Relaxed structures: amorphous Si12Te49Se39

A learned potential made each cell by melting and quenching, and DFT then relaxed it at 0 K.

A cell of the glass, with its volume free (39 Se, 12 Si and 49 Te atoms), relaxed in r2SCAN+rVV10:
100
Lattice="14.9815 0 0 0 14.9815 0 0 0 14.9815" pbc="T T T"
Se 0.143 12.309 0.188
Te 1.944 2.273 0.323
Se 6.525 6.042 0.349
Se 4.126 11.892 0.29
Si 2.235 13.187 0.302
Te 9.726 0.607 0.794
Te 4.647 2.643 0.844
Te 14.355 6.483 0.883
Si 0.232 10.218 1.214
Te 12.288 1.741 1.347
Te 9.56 4.459 1.302
Te 10.133 12.897 1.434
Te 2.043 6.137 1.648
Se 6.539 14.003 2.226
Si 4.465 13.004 2.274
Se 2.597 14.295 2.305
Se 2.181 9.998 2.418
Se 7.637 10.421 2.461
Te 7.69 2.639 2.622
Si 6.457 6.23 2.658
Te 13.792 4.196 2.828
Se 13.741 9.826 2.947
Se 12.188 12.769 3.007
Se 8.426 7.201 3.33
Te 11.287 5.193 3.388
Se 4.952 7.752 3.482
Si 6.893 12.229 3.645
Te 1.955 2.95 3.818
Se 6.042 4.328 3.812
Si 6.927 8.807 3.919
Si 0.686 9.944 4.131
Se 14.622 14.745 4.115
Se 4.703 11.819 4.217
Se 11.12 1.283 4.288
Si 12.387 14.449 4.568
Te 4.628 1.335 5.152
Se 10.441 9.437 5.211
Se 8.458 12.756 5.217
Se 0.953 8.199 5.584
Se 0.953 11.696 5.603
Te 2.32 4.906 5.707
Te 0.244 1.621 5.759
Se 6.727 9.52 6.069
Si 8.724 10.641 6.117
Te 7.289 1.353 6.155
Te 9.778 7.279 6.465
Se 12.156 13.374 6.583
Te 10.537 1.904 6.926
Te 12.12 4.238 6.93
Te 3.187 14.801 6.91
Si 1.305 9.961 7.031
Se 4.129 3.816 7.157
Se 13.299 7.24 7.373
Se 3.482 9.951 7.712
Te 5.332 13.216 7.826
Te 13.18 0.284 8.032
Se 9.38 10.935 8.263
Te 6.91 0.312 8.706
Se 1.663 6.678 8.837
Te 11.206 7.498 8.823
Te 2.499 2.837 8.897
Te 5.393 6.883 8.857
Se 14.931 10.104 8.853
Te 13.765 3.644 9.018
Se 0.241 13.943 9.039
Si 14.657 7.846 9.171
Si 3.29 8.246 9.248
Te 7.143 10.838 9.527
Te 8.754 5.044 9.591
Te 9.7 2.507 9.766
Se 10.38 13.638 10.078
Te 7.1 8.266 10.575
Te 12.163 11.822 10.818
Te 4.27 2.203 10.939
Se 13.645 7.527 11.1
Te 3.457 13.214 11.085
Se 0.487 2.449 11.339
Se 2.818 8.95 11.361
Te 14.366 13.377 11.385
Se 6.828 4.931 11.533
Te 12.635 4.55 11.581
Te 4.563 10.818 11.728
Te 9.583 14.68 12.211
Te 3.908 4.609 12.258
Te 10.128 5.869 12.439
Se 7.436 13.291 12.424
Se 11.752 2.219 12.461
Te 1.237 4.005 13.109
Te 7.951 3.301 13.208
Te 2.357 14.752 13.284
Te 8.76 9.217 13.447
Te 5.971 1.345 13.726
Te 11.496 12.206 13.752
Se 13.351 1.394 14.02
Se 2.895 6.947 14.328
Te 11.496 9.481 14.264
Te 7.601 11.564 14.309
Se 14.798 8.892 14.445
Se 11.28 6.223 14.682
Te 5.142 8.07 14.687

A cell of the glass, with its volume free (39 Se, 12 Si and 49 Te atoms), relaxed in r2SCAN+rVV10:
100
Lattice="15.0575 0 0 0 15.0575 0 0 0 15.0575" pbc="T T T"
Te 14.321 11.431 0.326
Se 12.886 1.675 0.406
Si 3.783 9.423 0.414
Se 4.812 7.367 0.543
Te 11.201 14.885 0.519
Te 8.695 12.598 0.631
Si 2.899 6.173 0.66
Se 5.515 10.878 0.669
Se 0.902 7.281 0.939
Te 7.242 14.876 0.989
Se 1.976 13.37 1.162
Te 12.708 13.059 2.037
Se 2.603 9.854 2.327
Te 8.958 7.768 2.415
Se 3.282 4.854 2.483
Te 0.929 3.765 2.602
Te 12.341 2.983 2.697
Te 0.18 14.622 2.745
Se 11.825 9.343 2.81
Si 4.722 10.658 2.82
Se 4.283 1.182 2.917
Se 6.437 4.674 3.335
Te 10.014 1.832 3.56
Te 12.669 6.898 3.643
Se 10.087 6.121 3.944
Se 5.54 8.828 3.948
Se 4.8 12.66 3.857
Te 1.978 1.588 4.092
Te 7.946 9.578 4.241
Te 13.552 10.714 4.188
Te 5.889 2.406 4.447
Te 8.363 13.796 4.462
Te 11.136 14.428 4.641
Te 13.769 1.252 4.842
Te 15.002 8.259 4.862
Te 0.362 5.38 5.588
Se 12.952 5.047 5.674
Te 6.992 5.688 5.708
Te 11.571 11.503 5.919
Te 4.947 11.569 6.316
Te 2.055 13.86 6.343
Te 2.276 10.68 6.492
Se 2.893 8.065 6.659
Te 9.121 3.229 6.753
Te 4.489 4.784 6.958
Te 8.084 12.653 6.964
Te 14.494 14.574 7.149
Te 10.272 7.281 7.466
Te 5.211 1.026 7.911
Te 11.418 2.13 7.975
Se 11.339 14.666 7.981
Te 13.858 11.774 8.151
Se 15.045 2.61 8.309
Te 13.755 8.83 8.317
Se 5.894 9.602 8.375
Te 0.621 6.294 8.538
Si 4.115 8.324 8.574
Te 7.854 6.71 8.664
Te 3.112 14.537 8.825
Te 7.426 14.698 8.785
Te 2.101 3.858 9.039
Te 13.467 4.679 9.182
Se 4.686 6.108 9.164
Te 8.196 3.988 9.259
Te 11.888 7.342 9.715
Se 2.594 9.102 10.163
Te 0.703 12.241 10.254
Se 8.604 10.304 10.43
Te 10.394 13.941 10.361
Te 0.001 14.867 10.719
Se 11.313 0.808 11.682
Se 3.757 1.649 11.943
Se 11.483 4.371 11.946
Si 4.019 9.53 11.898
Se 5.636 7.908 11.951
Si 6.981 9.764 11.964
Se 5.36 11.382 11.976
Se 7.433 1.527 12.245
Se 11.865 10.249 12.223
Si 9.676 10.752 12.435
Se 14.285 7.147 12.506
Se 7.881 5.327 12.684
Te 13.34 14.772 12.892
Se 9.285 12.912 13.123
Si 12.73 5.672 13.346
Si 5.462 1.325 13.399
Si 9.934 4.898 13.564
Se 2.531 5.254 13.62
Se 2.466 9.624 13.601
Si 7.563 3.287 13.694
Te 1.968 1.725 13.772
Se 8.37 9.422 13.77
Te 1.444 14.077 13.82
Si 0.468 6.071 14.11
Se 5.221 14.41 14.509
Se 14.105 4.376 14.605
Se 11.031 6.628 14.566
Te 12.166 9.834 14.792
Se 5.634 3.102 14.868
Se 9.422 3.212 15.009

A cell of the glass, with its volume free (39 Se, 12 Si and 49 Te atoms), relaxed in r2SCAN+rVV10:
100
Lattice="14.8545 0 0 0 14.8545 0 0 0 14.8545" pbc="T T T"
Se 6.453 4.086 0.121
Si 4.422 8.808 0.052
Te 2.732 5.679 0.41
Te 9.047 14.126 0.448
Si 11.96 4.764 0.634
Se 13.436 8.438 0.707
Se 11.707 2.526 0.981
Se 2.489 8.212 1.069
Te 9.786 5.903 1.205
Se 6.415 8.493 1.17
Si 11.929 12.043 1.403
Te 7.63 2.508 1.811
Te 3.836 14.006 1.801
Se 13.823 5.132 1.937
Se 0.092 1.343 1.97
Se 14.143 11.973 1.998
Se 11.12 14.108 1.977
Te 7.317 12.775 2.184
Se 10.681 10.412 2.414
Se 3.828 1.681 2.515
Si 13.389 2.956 2.475
Te 5.658 6.423 2.455
Si 1.748 1.983 3.399
Se 2.366 13.021 3.483
Se 1.881 4.225 3.801
Te 3.988 10.095 3.948
Se 6.899 3.82 3.954
Se 9.192 1.121 4.32
Te 13.303 12.752 4.359
Te 10.631 4.256 4.466
Te 0.885 7.494 4.509
Te 9.247 7.872 4.513
Se 1.429 9.904 4.642
Te 8.538 13.121 4.645
Se 12.76 2.845 4.667
Te 11.715 6.877 4.796
Te 11.599 10.572 4.807
Te 4.998 7.695 4.89
Se 7.346 10.741 4.971
Si 7.312 1.946 5.191
Se 5.542 0.48 5.377
Se 1.479 1.164 5.537
Si 1.934 3.372 5.951
Te 5.332 11.557 6.41
Se 7.966 6.811 6.632
Se 4.03 3.811 6.729
Te 12.576 0.292 7.07
Si 5.182 1.862 7.147
Te 1.656 6.655 7.125
Se 0.387 4.449 7.249
Se 7.294 2.768 7.351
Se 9.721 5.703 7.732
Te 9.654 12.434 7.732
Se 9.532 9.835 7.76
Te 2.744 12.775 8.026
Te 13.007 12.63 8.107
Te 1.449 10.314 8.261
Te 6.965 12.989 8.341
Te 13.609 7.96 8.433
Te 10.223 1.015 8.541
Se 4.58 0.646 8.948
Te 5.869 5.582 8.945
Te 4.652 7.939 9.307
Te 12.153 3.92 9.614
Te 11.347 9.385 9.583
Te 6.848 10.184 9.647
Te 14.055 1.934 9.657
Se 13.662 6.029 10.098
Te 9.673 6.541 10.169
Te 2.734 2 10.41
Se 12.519 13.127 10.635
Te 1.671 13.593 10.652
Si 10.767 14.582 10.696
Te 7.88 1.427 10.872
Te 0.793 10.93 10.975
Te 7.599 4.831 11.073
Se 4.873 11.096 11.083
Se 8.675 13.849 11.328
Te 4.321 3.822 11.708
Se 2.574 7.663 11.768
Te 8.25 8.952 11.855
Se 13.051 8.776 12.173
Te 0.207 2.342 12.291
Te 11.534 1.043 12.722
Te 4.888 7.492 12.811
Te 9.186 2.553 13.054
Te 1.115 5.929 13.099
Si 5.742 11.665 13.135
Te 14.837 14.471 13.17
Se 12.464 5.303 13.331
Se 7.849 10.919 13.524
Te 5.862 14.156 13.508
Te 2.896 14.282 13.708
Si 12.191 7.515 13.878
Si 13.436 10.163 14.009
Se 0.458 11.34 13.961
Se 11.565 11.527 14.07
Te 4.29 2.758 14.331
Se 9.958 7.847 14.317
Se 4.074 11.04 14.607

A cell of the glass, with its volume free (39 Se, 12 Si and 49 Te atoms), relaxed in r2SCAN+rVV10:
100
Lattice="14.9307 0 0 0 14.9307 0 0 0 14.9307" pbc="T T T"
Te 2.841 6.621 0.249
Se 12.289 7.615 0.358
Se 12.454 3.795 0.675
Te 14.751 10.798 0.733
Se 3.158 0.394 0.788
Se 10.049 0.266 0.956
Te 1.795 2.743 0.983
Te 12.114 11.393 1.057
Te 14.605 7.822 1.294
Se 13.657 0.035 1.408
Se 8.953 7.614 1.396
Se 8.903 3.659 1.473
Se 5.652 9.218 1.708
Si 6.253 13.636 1.736
Se 8.14 12.323 1.927
Te 14.524 4.555 2.19
Se 6.413 0.88 2.306
Si 11.027 3.599 2.402
Si 11.708 0.157 2.542
Si 8.896 5.652 2.583
Se 3.046 7.075 2.729
Si 7.286 8.121 2.873
Si 6.59 10.956 2.907
Te 0.465 0.93 3.298
Se 4.945 12.493 3.276
Se 3.603 3.251 3.358
Se 10.801 5.401 3.819
Se 6.95 6.033 3.763
Se 11.559 1.973 3.922
Se 11.607 13.251 3.897
Te 2.039 5.107 4.085
Te 8.133 0.295 4.268
Te 13.22 7.84 4.44
Se 7.698 9.709 4.475
Te 14.18 10.491 4.488
Te 1.968 10.211 4.557
Te 14.502 13.674 5.047
Te 2.92 1.077 5.189
Se 8.468 2.591 5.265
Te 13.27 4.38 6.329
Se 4.753 7.64 6.297
Te 10.172 13.903 6.297
Se 0.386 2.786 6.376
Te 2.039 13.576 6.409
Te 11.171 10.617 6.718
Te 5.98 14.925 6.803
Te 11.958 7.977 6.932
Te 6.626 3.137 7.038
Te 8.301 5.484 6.992
Se 5.34 11.376 6.974
Se 1.869 9.912 7.114
Si 4.086 9.544 7.425
Te 12.181 0.33 7.735
Se 1.887 5.873 7.839
Te 11.625 2.981 8.097
Te 13.687 12.057 8.091
Si 1.184 3.724 8.297
Se 7.818 8.285 8.293
Si 5.665 7.48 8.381
Te 7.509 10.976 8.541
Te 8.18 14.299 8.459
Se 4.484 14.485 8.884
Te 0.634 14.154 9.029
Se 3.161 2.842 9.074
Si 3.332 5.094 9.411
Te 9.62 5.107 9.443
Se 5.587 5.413 9.355
Se 4.344 8.885 9.59
Te 10.517 10.113 9.693
Se 14.009 6.974 9.853
Te 0.614 9.029 10.032
Se 14.685 3.484 10.097
Te 12.432 12.097 10.659
Te 5.896 0.703 10.752
Te 9.399 2.098 10.854
Si 0.303 5.45 11.102
Te 6.684 12.019 11.13
Te 8.345 6.88 11.276
Se 2.548 5.895 11.417
Te 13.901 14.632 11.533
Te 2.133 11.629 11.762
Se 3.579 0.276 11.999
Se 9.779 14.782 12.23
Te 9.994 9.328 12.531
Te 10.64 3.839 12.597
Te 14.802 9.985 12.556
Te 12.666 7.44 12.705
Te 6.344 9.901 12.773
Te 4.578 3.72 12.92
Se 14.447 5.481 13.207
Se 8.734 5.336 13.343
Te 3.501 9.742 13.295
Te 0.97 14.536 13.508
Te 10.891 11.861 13.561
Te 11.669 0.505 13.827
Se 6.273 1.967 13.831
Se 0.284 2.081 13.863
Si 4.649 0.361 14.016
Te 5.406 5.866 14.409
Se 5.729 13.326 14.452

A cell of the glass, with its volume free (39 Se, 12 Si and 49 Te atoms), relaxed in r2SCAN+rVV10:
100
Lattice="15.004 0 0 0 15.004 0 0 0 15.004" pbc="T T T"
Te 8.333 2.481 0.1
Se 3.818 7.925 0.053
Te 2.296 15.002 0.137
Se 8.771 13.249 0.169
Te 13.983 14.138 0.214
Se 4.621 1.125 0.344
Te 4.04 3.604 0.253
Te 0.261 7.434 0.393
Te 12.155 10.61 0.493
Se 4.038 11.728 0.664
Te 9.246 6.53 0.755
Te 14.463 4.946 1.343
Se 6.766 6.533 1.416
Si 3.83 9.646 1.592
Te 12.829 8.288 1.682
Se 13.963 12.067 1.696
Te 13.552 0.94 2.277
Si 8.767 13.238 2.45
Se 2.027 9.626 3.01
Se 5.536 9.499 3.097
Te 6.785 14.641 3.075
Te 9.786 7.718 3.227
Se 1.55 13.427 3.241
Te 1.135 0.984 3.31
Te 9.98 3.371 3.308
Te 5.29 3.64 3.337
Se 10.76 13.949 3.304
Te 1.34 4.66 3.395
Se 8.713 11.11 3.372
Te 11.352 5.601 4.203
Te 4.191 6.01 4.444
Si 3.767 9.907 4.515
Si 10.492 12.015 4.474
Se 4.161 1.707 4.578
Se 12.454 10.869 4.791
Te 14.972 6.473 5.093
Se 8.361 2.816 5.178
Se 4.197 12.048 5.268
Si 2.054 12.787 5.397
Se 7.333 14.229 5.531
Se 6.488 6.135 5.663
Te 13.306 2.976 6.01
Se 3.571 8.481 6.21
Te 9.499 8.614 6.439
Se 0.718 11.201 6.42
Te 9.597 0.988 6.466
Te 6.668 8.578 6.451
Te 5.607 1.026 6.717
Se 9.917 12.327 6.68
Se 1.8 14.533 6.847
Si 12.1 11.658 6.924
Te 10.011 5.961 7.11
Te 1.356 5.862 7.304
Se 13.083 13.683 7.407
Te 0.566 3.083 7.534
Si 0.251 13.058 7.684
Te 11.225 2.868 7.871
Te 14.17 8.457 8.327
Se 12.123 10.091 8.575
Te 4.564 6.192 8.791
Te 3.965 2.465 8.935
Se 7.279 0.427 9.03
Se 4.943 12.413 9.081
Te 6.319 4.15 9.406
Te 8.392 6.444 9.434
Te 13.729 1.684 9.722
Te 12.636 6.629 9.796
Se 9.968 12.185 9.859
Se 0.932 13.044 9.861
Si 5.737 14.288 10.146
Te 10.036 14.652 10.338
Se 7.121 9.921 10.494
Se 4.026 0.704 10.775
Te 3.163 7.149 10.946
Si 5.619 11.538 11.072
Te 13.921 12.101 11.123
Se 9.371 2.883 11.279
Se 12.466 14.95 11.311
Te 0.775 1.097 11.427
Te 10.039 5.391 11.393
Te 0.394 9.731 11.421
Se 4.019 10.301 12.123
Se 6.453 13.366 12.137
Te 10.275 11.467 12.335
Te 1.677 5.224 12.379
Te 13.768 7.208 12.442
Se 10.055 8.927 12.355
Si 7.745 8.992 12.505
Te 7.219 2.47 12.594
Se 3.744 3.726 12.673
Se 6.742 6.934 12.741
Se 2.606 13.643 12.949
Te 12.378 2.803 13.082
Te 0.083 2.577 13.689
Si 2.909 11.509 13.708
Se 0.929 10.361 13.964
Te 12.147 5.357 14.074
Se 7.116 9.947 14.487
Si 6.106 7.881 14.719
Te 10.126 0.425 14.875

A cell of the glass, with its volume free (39 Se, 12 Si and 49 Te atoms), relaxed in r2SCAN+rVV10:
100
Lattice="14.9938 0 0 0 14.9938 0 0 0 14.9938" pbc="T T T"
Te 14.01 2.425 0.13
Te 5.487 12.432 0.55
Te 3.114 1.17 0.722
Te 5.024 4.584 0.706
Se 5.563 2.079 0.758
Si 14.712 6.953 0.76
Te 0.037 14.891 0.844
Se 14.37 9.183 1.035
Te 8.552 8.248 1.092
Se 11.087 7.864 1.689
Te 3.055 11.955 1.907
Te 12.467 12.71 1.977
Te 10.648 0.829 2.411
Se 2.204 2.99 2.403
Se 13.318 2.995 2.475
Se 10.322 11.444 2.596
Te 10.206 4.857 2.683
Te 5.039 8.784 2.806
Se 14.534 6.26 2.939
Te 2.834 7.241 3.135
Te 6.762 14.002 3.149
Si 14.561 8.56 3.214
Si 11.036 9.406 3.379
Te 4.999 4.718 3.492
Te 2.88 14.215 3.51
Se 9.469 2.593 3.837
Te 0.408 1.982 3.923
Se 6.747 6.429 4.131
Te 7.284 11.461 4.084
Te 12.503 14.432 4.126
Se 1.488 9.246 4.201
Se 13.019 9.515 4.566
Se 9.48 8.851 4.936
Te 11.025 5.815 5.199
Te 8.864 14.796 5.489
Te 12.413 3.455 5.827
Te 2.298 12.68 5.768
Te 14.516 12.745 5.888
Te 5.405 10.814 5.988
Te 7.905 4.762 6.072
Te 6.217 0.241 6.318
Se 14.501 4.881 6.446
Te 10.298 11.031 6.43
Te 3.461 7.364 6.561
Te 1.554 1.301 6.809
Te 5.406 4.056 7.029
Se 10.025 0.416 7.741
Te 13.917 14.78 7.664
Si 0.504 3.335 7.804
Se 1.089 10.154 7.801
Se 11.66 9.525 7.982
Se 8.032 8.267 8.113
Se 6.414 11.893 8.112
Se 5.08 6.278 8.253
Te 1.458 7.655 8.4
Te 11.421 13.367 8.358
Se 6.658 1.317 8.62
Se 9.066 3.88 8.731
Te 11.203 5.342 8.712
Se 2.14 4.473 8.961
Si 9.902 8.926 9.286
Si 7.138 10.032 9.265
Se 2.474 12.975 9.525
Se 14.088 2.801 9.551
Si 1.046 11.217 9.828
Te 7.571 14.475 10.15
Se 13.882 11.812 10.325
Te 7.444 5.517 10.367
Se 5.211 9.477 10.362
Se 8.998 10.683 10.466
Si 0.519 4.263 10.569
Se 3.662 1.13 10.849
Te 10.821 7.109 10.772
Se 14.593 6.295 11.089
Te 10.014 1.49 11.155
Si 2.245 14.471 11.268
Se 1.471 9.809 11.599
Se 0.048 0.123 11.709
Te 5.575 7.39 11.836
Se 11.646 3.325 12.117
Si 14.398 10.594 12.176
Te 11.135 14.172 12.166
Te 5.699 14.632 12.232
Te 6.803 3.7 12.326
Se 1.265 3.615 12.616
Se 13.036 8.952 12.842
Se 7.461 12.71 13.117
Si 0.232 5.583 13.162
Se 2.672 13.436 13.3
Te 8.942 9.27 13.488
Si 0.448 13.87 13.549
Te 11.177 10.759 13.762
Te 4.165 10.454 14.015
Se 14.301 11.972 14.015
Te 9.504 13.615 14.335
Te 10.655 2.912 14.446
Te 8.506 4.622 14.379
Se 13.32 5.644 14.472
Se 1.645 6.737 14.524
Te 5.535 8.197 14.932
